Relaxed surfaces of SiSc3Te2 (R-3m)

Miller indices refer to the conventional cell with roughly a = 4.0 Å, c = 29.6 Å. A slab's termination, or an adsorbate's site, needn't be the most stable one. Unless it was free, the lattice is the bulk crystal's, which may come from another functional.

A (01-12) slab (15 Sc, 5 Si and 10 Te atoms), relaxed in r2SCAN:
30
Lattice="4.0471 0 0 0 10.4302 0 0 0 31.6319" pbc="T T F"
Te 0 2.048 7.383
Sc 2.024 0.006 8.403
Sc 2.024 3.342 8.996
Si 0 8.799 8.987
Sc 2.024 7.283 9.934
Te 0 5.041 10.312
Te 2.024 1.331 10.976
Sc 0 9.617 11.622
Sc 0 2.858 12.407
Si 2.024 8.039 12.466
Sc 0 6.433 13.242
Te 2.024 4.316 13.902
Te 0 0.608 14.297
Sc 2.024 8.9 15.028
Sc 2.024 2.074 15.816
Si 0 7.29 15.816
Sc 2.024 5.679 16.604
Te 0 3.541 17.335
Te 2.024 10.263 17.73
Sc 0 8.146 18.389
Sc 0 1.29 19.225
Si 2.024 6.54 19.166
Sc 0 4.962 20.01
Te 2.024 2.818 20.656
Te 0 9.538 21.32
Sc 2.024 7.296 21.698
Sc 2.024 0.807 22.636
Si 0 5.78 22.644
Sc 2.024 4.143 23.228
Te 0 2.101 24.249

A (0 1 -1 11) slab (30 Sc, 10 Si and 20 Te atoms), relaxed in r2SCAN:
60
Lattice="8.0942 0 0 2.0236 16.3855 0 0 0 25.9001" pbc="T T F"
Te 8.093 4.351 7.308
Te 2.022 15.113 7.36
Sc 8.093 1.506 7.785
Sc 1.858 6.381 8.469
Sc 6.235 6.381 8.47
Si 4.048 8.034 8.553
Si 8.093 8.215 8.721
Sc 2.09 9.749 9.24
Sc 6.003 9.744 9.245
Te 2.133 1.561 9.534
Te 5.96 1.555 9.534
Te 8.093 12.033 9.533
Te 4.048 12.053 9.522
Sc 3.807 14.989 9.629
Sc 8.332 14.971 9.63
Sc 8.093 3.645 10.368
Sc 4.049 3.597 10.6
Si 2.024 5.37 10.888
Si 6.07 5.372 10.89
Sc 4.045 7.148 11.148
Sc 8.096 7.152 11.297
Te 6.069 15.148 11.552
Sc 2.023 12.237 11.677
Sc 6.072 12.229 11.688
Te 2.024 15.188 11.811
Te 2.03 9.29 12.089
Te 6.065 9.289 12.092
Sc 2.059 0.911 12.5
Sc 6.035 0.91 12.5
Si 8.094 2.641 12.867
Si 4.048 2.64 13.033
Sc 1.988 4.371 13.401
Sc 6.107 4.372 13.4
Te 4.041 12.378 13.812
Te 8.1 12.379 13.808
Te 4.047 6.479 14.089
Sc 4.047 9.431 14.223
Sc 8.093 9.438 14.212
Te 8.096 6.52 14.348
Sc 6.068 14.515 14.603
Sc 2.026 14.519 14.752
Si 4.046 16.298 15.012
Si 8.095 16.295 15.01
Sc 8.093 1.685 15.3
Sc 4.048 1.637 15.532
Sc 2.263 6.678 16.271
Sc 5.833 6.696 16.27
Te 1.915 3.721 16.366
Te 6.182 3.727 16.366
Te 2.022 9.615 16.378
Te 6.072 9.634 16.367
Sc 3.981 11.918 16.66
Sc 8.161 11.924 16.655
Si 6.071 13.452 17.179
Si 2.023 13.633 17.347
Sc 4.213 15.286 17.431
Sc 7.93 15.286 17.43
Sc 4.048 3.776 18.115
Te 4.049 6.555 18.54
Te 4.048 0.931 18.592

A (10-14) slab (15 Sc, 5 Si and 10 Te atoms), relaxed in r2SCAN:
30
Lattice="4.0471 0 0 0 11.1879 0 0 0 30.911" pbc="T T F"
Sc 0 10.713 7.985
Te 0 2.261 8.595
Si 2.024 9.677 9.097
Sc 2.024 4.26 9.329
Te 0 6.244 9.359
Sc 2.024 0.827 10.644
Sc 0 8.971 10.797
Te 2.024 3.491 12.018
Sc 0 5.621 12.247
Si 0 0.037 12.268
Te 2.024 7.694 12.596
Sc 0 2.242 13.852
Sc 2.024 10.435 13.901
Te 0 4.974 15.13
Si 2.024 1.464 15.455
Sc 2.024 7.058 15.455
Te 0 9.142 15.781
Sc 2.024 3.681 17.01
Sc 0 0.686 17.059
Te 2.024 6.422 18.315
Si 0 2.891 18.643
Sc 0 8.495 18.664
Te 2.024 10.625 18.893
Sc 0 5.145 20.114
Sc 2.024 2.101 20.267
Te 0 7.872 21.552
Sc 2.024 9.856 21.581
Si 2.024 4.439 21.814
Te 0 0.667 22.316
Sc 0 3.403 22.926

A (01-15) slab (30 Sc, 10 Si and 20 Te atoms), relaxed in r2SCAN:
60
Lattice="8.0942 0 0 2.0236 11.724 0 0 0 30.0943" pbc="T T F"
Sc 6.061 1.243 8.003
Te 8.093 10.262 8.403
Te 4.046 10.387 8.433
Sc 2.086 8.137 8.895
Sc 6.007 8.141 8.897
Si 4.054 6.388 8.984
Si 8.085 6.443 8.971
Te 3.972 2.506 9.204
Te 8.166 2.492 9.196
Sc 2.001 4.717 9.462
Sc 6.09 4.665 9.504
Sc 2.03 11.415 10.314
Sc 6.061 11.42 10.312
Sc 4.049 6.488 11.729
Sc 8.09 6.496 11.708
Te 2.02 8.782 11.69
Te 6.074 8.783 11.691
Si 2.02 4.726 12.106
Si 6.072 4.722 12.13
Te 2.022 0.677 12.266
Te 6.07 0.653 12.262
Sc 4.042 2.932 12.322
Sc 8.098 2.928 12.325
Sc 4.047 9.748 13.517
Sc 8.094 9.727 13.556
Te 4.049 7.027 14.692
Te 8.092 7.019 14.688
Sc 2.025 4.768 14.801
Sc 6.069 4.763 14.826
Si 4.047 2.992 15.047
Si 8.094 2.992 15.047
Sc 2.025 1.222 15.268
Sc 6.069 1.217 15.293
Te 2.026 10.69 15.406
Te 6.068 10.682 15.402
Sc 2.024 7.982 16.538
Sc 6.071 7.961 16.577
Sc 4.053 3.053 17.773
Sc 8.091 3.057 17.77
Te 2.024 5.332 17.832
Te 6.072 5.308 17.828
Si 2.022 1.263 17.965
Si 6.074 1.259 17.988
Te 4.044 8.926 18.403
Te 8.098 8.927 18.404
Sc 2.028 11.212 18.387
Sc 6.069 11.221 18.365
Sc 4.056 6.289 19.782
Sc 8.088 6.294 19.781
Sc 2.005 1.32 20.59
Sc 6.093 1.268 20.632
Te 4.122 3.479 20.891
Te 8.022 3.493 20.898
Si 2.033 11.266 21.123
Si 6.064 11.321 21.11
Sc 4.11 9.568 21.198
Sc 8.032 9.572 21.2
Te 6.071 7.322 21.661
Te 2.025 7.447 21.692
Sc 2.033 4.742 22.091

A (0 2 -2 13) slab (48 Sc, 16 Si and 32 Te atoms), relaxed in r2SCAN:
96
Lattice="8.0942 0 0 2.0236 25.377 0 0 0 26.1315" pbc="T T F"
Sc 8.094 11.809 7.905
Te 8.094 9.066 8.022
Te 4.047 1.168 8.053
Te 8.094 1.159 8.054
Te 4.047 9.167 8.055
Si 8.094 5.164 8.241
Si 4.047 5.111 8.257
Sc 2.08 6.855 8.299
Sc 6.014 6.855 8.299
Sc 2.006 3.307 8.522
Sc 6.088 3.307 8.523
Te 2.101 13.016 9.162
Te 5.994 13.016 9.162
Sc 2.013 23.956 9.177
Sc 6.081 23.963 9.174
Si 2.016 17.034 9.429
Si 6.078 17.035 9.424
Te 2.023 21.083 9.439
Te 6.071 21.087 9.442
Sc 4.047 15.246 9.679
Sc 8.094 15.185 9.703
Sc 4.047 18.742 9.651
Sc 8.095 18.747 9.654
Sc 2.04 10.042 10.014
Sc 6.054 10.042 10.014
Sc 4.047 5.005 10.993
Sc 8.094 5.008 10.978
Te 4.046 24.61 11.01
Te 8.095 24.617 11.023
Sc 4.046 1.467 11.116
Sc 8.095 1.461 11.127
Te 2.016 7.27 11.143
Te 6.078 7.271 11.143
Si 2.023 3.231 11.185
Si 6.071 3.23 11.186
Sc 4.045 21.741 11.566
Sc 8.096 21.743 11.566
Te 8.094 10.791 12.035
Te 4.047 10.825 12.058
Sc 2.02 16.716 12.132
Sc 6.074 16.717 12.126
Sc 2.027 13.088 12.262
Sc 6.067 13.087 12.261
Si 4.047 14.903 12.296
Si 8.094 14.898 12.314
Te 4.047 18.989 12.532
Te 8.094 18.991 12.534
Sc 4.047 8.046 13.032
Sc 8.094 7.994 13.099
Te 2.024 22.428 13.599
Te 6.07 22.426 13.598
Si 4.047 1.142 13.818
Si 8.094 1.137 13.835
Sc 2.02 2.953 13.87
Sc 6.074 2.953 13.87
Sc 4.05 24.701 14
Sc 8.091 24.7 14.005
Te 4.047 5.249 14.096
Te 8.094 5.215 14.074
Sc 2.025 19.676 14.566
Sc 6.069 19.674 14.566
Si 2.024 12.809 14.946
Si 6.07 12.81 14.946
Te 2.031 8.77 14.989
Te 6.063 8.77 14.989
Sc 4.046 14.58 15.004
Sc 8.095 14.573 15.016
Sc 8.094 11.035 15.138
Te 2.024 16.807 15.122
Te 6.07 16.8 15.108
Sc 4.047 11.032 15.153
Sc 2.007 5.998 16.118
Sc 6.087 5.998 16.118
Sc 4.047 0.855 16.428
Sc 8.094 0.794 16.453
Sc 2.024 22.675 16.481
Sc 6.07 22.67 16.478
Te 4.047 20.335 16.692
Te 8.094 20.33 16.689
Si 4.055 24.383 16.703
Si 8.087 24.382 16.707
Te 1.946 3.024 16.969
Te 6.148 3.025 16.969
Sc 4.058 17.462 16.955
Sc 8.084 17.454 16.957
Sc 2.041 12.734 17.609
Sc 6.053 12.733 17.609
Sc 1.967 9.185 17.833
Sc 6.127 9.185 17.833
Si 4.047 10.876 17.89
Si 8.094 10.93 17.874
Te 8.094 6.873 18.077
Te 4.047 6.974 18.109
Te 4.047 14.881 18.077
Te 8.094 14.872 18.079
Sc 4.047 4.231 18.226

A (01-18) slab (15 Sc, 5 Si and 10 Te atoms), relaxed in r2SCAN:
30
Lattice="4.0471 0 0 0 13.8089 0 0 0 26.2692" pbc="T T F"
Te 0 4.974 7.378
Si 0 8.999 7.942
Sc 2.024 7.099 7.996
Sc 0 2.244 8.184
Sc 2.024 10.693 8.217
Te 0 13.127 8.242
Te 2.024 2.704 10.085
Sc 0 4.92 10.448
Sc 2.024 13.596 10.414
Si 2.024 6.704 10.612
Sc 0 8.494 10.643
Te 2.024 10.727 11.099
Te 0 0.274 12.531
Sc 2.024 2.511 13.056
Si 0 4.32 13.135
Sc 0 11.224 13.135
Sc 2.024 6.129 13.213
Te 0 8.365 13.738
Te 2.024 11.722 15.17
Sc 0 0.145 15.626
Si 2.024 1.936 15.657
Sc 0 3.72 15.821
Sc 2.024 8.852 15.855
Te 2.024 5.936 16.184
Te 0 9.322 18.027
Sc 0 6.395 18.086
Sc 2.024 11.755 18.052
Sc 2.024 1.541 18.273
Si 0 13.45 18.327
Te 0 3.666 18.891

A (1 1 -2 12) slab (21 Sc, 7 Si and 14 Te atoms), relaxed in r2SCAN:
42
Lattice="7.0098 0 0 2.3366 12.9941 0 0 0 26.113" pbc="T T F"
Te 5.818 11.809 7.645
Sc 4.351 1.472 7.781
Si 2.262 2.833 8.264
Te 8.126 6.789 8.623
Sc 7.133 9.444 8.581
Sc 1.295 0.47 9.119
Te 2.421 10.748 9.337
Sc 7.145 3.917 9.364
Si 5.907 1.61 9.854
Sc 3.315 8.046 10.058
Te 4.655 5.517 10.29
Sc 7.027 12.254 10.586
Sc 3.493 2.715 10.69
Te 5.755 9.505 11.002
Sc 6.995 6.878 11.4
Si 2.389 0.365 11.516
Te 1.181 4.243 12.008
Sc 3.462 11.048 12.185
Sc 7.068 1.441 12.34
Te 2.278 8.264 12.653
Sc 3.505 5.626 13.056
Si 8.178 12.123 13.056
Te 4.731 2.988 13.46
Sc 6.951 9.81 13.773
Sc 3.548 0.203 13.928
Te 5.829 7.009 14.105
Si 4.621 10.886 14.597
Sc 7.024 4.373 14.713
Te 1.255 1.746 15.111
Sc 3.517 8.536 15.423
Sc 2.319 11.991 15.527
Te 2.355 5.734 15.823
Sc 3.695 3.206 16.055
Si 8.112 9.641 16.259
Sc 6.875 7.335 16.749
Te 4.589 0.504 16.776
Sc 5.714 10.781 16.994
Sc 6.886 1.808 17.532
Te 5.894 4.462 17.49
Si 4.748 8.418 17.849
Sc 2.659 9.779 18.332
Te 3.528 12.436 18.468

A (10-13) slab (30 Sc, 10 Si and 20 Te atoms), relaxed in r2SCAN with the first 27 atoms held:
60
Lattice="4.0471 0 0 -2.0236 32.2572 0 0 0 27.9468" pbc="T T F"
Sc 0 20.203 11.661
Sc 0 5.567 11.764
Sc 2.024 23.187 11.868
Te 2.024 7.617 12.293
Si 0 11.133 12.317
Te 2.024 14.649 12.34
Sc 0 31.337 12.765
Sc 0 16.7 12.869
Sc 0 2.063 12.972
Te 2.024 18.751 13.398
Si 0 22.266 13.421
Te 2.024 25.782 13.445
Sc 2.024 10.213 13.87
Sc 0 27.833 13.973
Sc 0 13.196 14.077
Si 2.024 1.142 14.526
Te 0 4.658 14.549
Te 2.024 29.884 14.502
Sc 2.024 21.346 14.974
Sc 2.024 6.709 15.078
Sc 0 24.329 15.181
Te 0 8.76 15.607
Si 2.024 12.276 15.63
Te 0 15.792 15.654
Sc 0 0.222 16.079
Sc 2.024 17.842 16.182
Sc 2.024 3.205 16.286
Sc 0 10.989 8.035
Te 0 13.681 8.847
Si 2.024 9.807 9.014
Sc 0 22.223 9.063
Sc 2.024 15.634 9.742
Te 0 24.872 9.949
Te 0 17.599 10.012
Sc 2.024 1.029 10.14
Si 2.024 21.061 10.052
Sc 0 9.099 10.713
Sc 2.024 12.068 10.764
Sc 2.024 26.796 10.856
Te 2.024 3.693 10.967
Te 0 28.758 11.13
Si 2.024 32.167 11.164
Te 0 19.884 16.599
Si 2.024 23.416 16.753
Te 0 26.898 16.813
Sc 2.024 28.859 17.087
Sc 0 11.323 17.172
Sc 2.024 14.389 17.333
Si 0 2.354 17.893
Te 2.024 5.79 17.927
Te 0 30.787 17.985
Sc 0 22.336 18.119
Sc 0 7.75 18.195
Sc 2.024 1.177 18.866
Si 0 13.509 18.945
Te 2.024 17.062 19.021
Te 2.024 9.694 19.087
Sc 0 19.083 19.303
Sc 2.024 12.361 19.945
Te 2.024 21.087 20.028

A (20-25) slab (21 Sc, 7 Si and 14 Te atoms), relaxed in r2SCAN with the first 17 atoms held:
42
Lattice="4.0471 0 0 -2.0236 21.1528 0 0 0 28.0118" pbc="T T F"
Te 2.024 7.551 12.115
Sc 0 20.152 12.14
Si 0 11.06 12.322
Sc 0 1.968 12.503
Te 2.024 14.57 12.529
Sc 0 16.591 13.164
Sc 2.024 10.06 13.825
Te 2.024 18.611 13.799
Si 2.024 0.968 14.006
Te 0 4.478 14.213
Sc 0 13.029 14.187
Sc 2.024 6.498 14.848
Te 0 8.518 15.483
Sc 2.024 21.12 15.509
Si 2.024 12.028 15.69
Sc 2.024 2.936 15.872
Te 0 15.538 15.897
Sc 0 11.139 8.037
Si 2.024 9.908 8.954
Te 0 13.785 8.989
Sc 2.024 1.117 9.625
Sc 2.024 15.688 9.985
Te 0 17.635 10.358
Sc 0 9.119 10.61
Si 2.024 21.087 10.58
Te 2.024 3.715 10.654
Sc 2.024 12.075 10.817
Sc 0 5.534 11.646
Sc 2.024 17.512 16.533
Te 0 19.55 17.048
Sc 0 10.99 17.181
Si 0 1.934 17.392
Sc 2.024 14.041 17.507
Te 2.024 5.421 17.644
Sc 0 7.362 18.01
Sc 2.024 0.773 18.691
Te 2.024 9.265 19.001
Si 0 13.075 19.067
Te 2.024 16.611 19.331
Sc 0 18.618 19.709
Sc 2.024 11.876 20.009
Te 2.024 20.581 20.532

A (10-17) slab (30 Sc, 10 Si and 20 Te atoms), relaxed in r2SCAN:
60
Lattice="8.0942 0 0 -2.0236 13.0465 0 0 0 28.5541" pbc="T T F"
Si -0.002 0.254 7.546
Te -0.013 9.749 8.532
Te 4.062 9.717 8.539
Sc -0.001 2.611 8.602
Sc 4.049 2.786 8.786
Te 0.004 5.585 8.799
Te 4.046 5.618 8.809
Sc 6.1 7.747 8.986
Sc 1.998 7.758 8.989
Sc -0.27 12.724 9.311
Sc 4.314 12.72 9.31
Si 2.032 2.2 10.249
Si 6.064 2.202 10.252
Sc 2.019 4.781 11.093
Sc 6.076 4.791 11.095
Te 2.024 11.961 11.206
Sc 0.048 9.813 11.489
Sc 3.999 9.812 11.489
Te 6.07 11.898 11.464
Te 2.021 7.684 11.805
Te 6.073 7.723 11.788
Sc 4.046 1.882 12.037
Sc 0.001 1.872 12.057
Si 0 4.422 12.877
Si 4.047 4.436 12.882
Sc -0.004 6.934 13.916
Sc 4.051 6.935 13.922
Te 2.022 1.074 14.118
Te 6.072 1.071 14.12
Sc 2.021 12.001 14.156
Te 0.002 9.912 14.436
Te 4.045 9.914 14.434
Sc 6.074 12.03 14.398
Sc 2.027 4.051 14.638
Sc 6.067 4.051 14.632
Si 6.07 6.549 15.672
Si 2.024 6.563 15.677
Sc 2.022 9.113 16.497
Sc 6.071 9.103 16.517
Te 0.002 3.301 16.75
Te 4.044 3.262 16.766
Sc 1.975 1.172 17.065
Sc 6.119 1.173 17.065
Te 2.025 12.134 17.09
Te 6.071 12.07 17.348
Sc 0.005 6.204 17.461
Sc 4.042 6.194 17.459
Si -0.008 8.785 18.305
Si 4.054 8.783 18.302
Sc 0.27 11.307 19.243
Sc 3.781 11.311 19.245
Sc 0.026 3.227 19.565
Sc 4.018 3.238 19.568
Te 6.072 5.367 19.745
Te 2.019 5.4 19.755
Sc 6.068 8.199 19.768
Te 2.036 1.236 20.022
Te 6.055 1.268 20.015
Sc 2.025 8.374 19.953
Si 2.026 10.731 21.008

A (2 1 -3 16) slab (30 Sc, 10 Si and 20 Te atoms), relaxed in r2SCAN:
60
Lattice="10.7076 0 0 4.589 12.3793 0 0 0 26.9865" pbc="T T F"
Sc 10.973 9.883 7.877
Te 6.922 0.25 7.986
Si 13.137 8.737 8.578
Sc 5.228 2.38 8.836
Te 3.877 4.866 8.894
Sc 7.02 10.45 8.923
Te 2.946 0.819 9.087
Si 9.173 9.324 9.631
Sc 13.641 11.135 9.723
Sc 1.597 3.305 9.906
Sc 4.429 7.76 9.956
Te 10.713 5.621 10.089
Te 9.97 1.57 10.221
Sc 9.934 11.803 10.677
Sc 11.558 8.503 10.78
Si 5.273 10.149 10.773
Sc 8.57 4.005 10.993
Te 6.911 6.37 11.126
Te 6.204 2.241 11.439
Sc 1.498 0.181 11.809
Sc 4.621 4.695 11.79
Sc 7.612 9.255 11.903
Si 12.18 10.896 11.91
Te 3.035 7.117 12.367
Te 2.348 2.982 12.584
Sc 8.501 0.882 12.874
Si 8.39 11.648 12.917
Sc 11.448 5.418 12.964
Sc 3.761 10 13.038
Te 9.929 7.914 13.27
Te 9.192 3.709 13.717
Sc 4.652 1.623 13.949
Sc 7.673 6.205 14.022
Sc 10.619 10.741 14.113
Si 4.612 12.354 14.07
Te 6.065 8.641 14.403
Te 5.378 4.506 14.619
Si 6.941 0.727 15.076
Sc 11.509 2.368 15.084
Sc 3.792 6.928 15.197
Sc 6.915 11.442 15.177
Te 12.917 9.383 15.548
Te 12.21 5.254 15.86
Sc 10.551 7.618 15.993
Si 3.14 1.474 16.213
Sc 7.562 3.121 16.207
Sc 13.776 12.199 16.31
Te 9.151 10.053 16.766
Te 8.407 6.002 16.898
Sc 3.984 3.864 17.031
Sc 6.816 8.318 17.081
Sc 5.479 0.488 17.264
Si 9.948 2.3 17.356
Te 5.467 10.804 17.9
Sc 1.394 1.173 18.064
Te 4.536 6.757 18.093
Sc 13.893 9.243 18.151
Si 5.984 2.886 18.409
Te 12.199 11.373 19.001
Sc 8.147 1.741 19.109
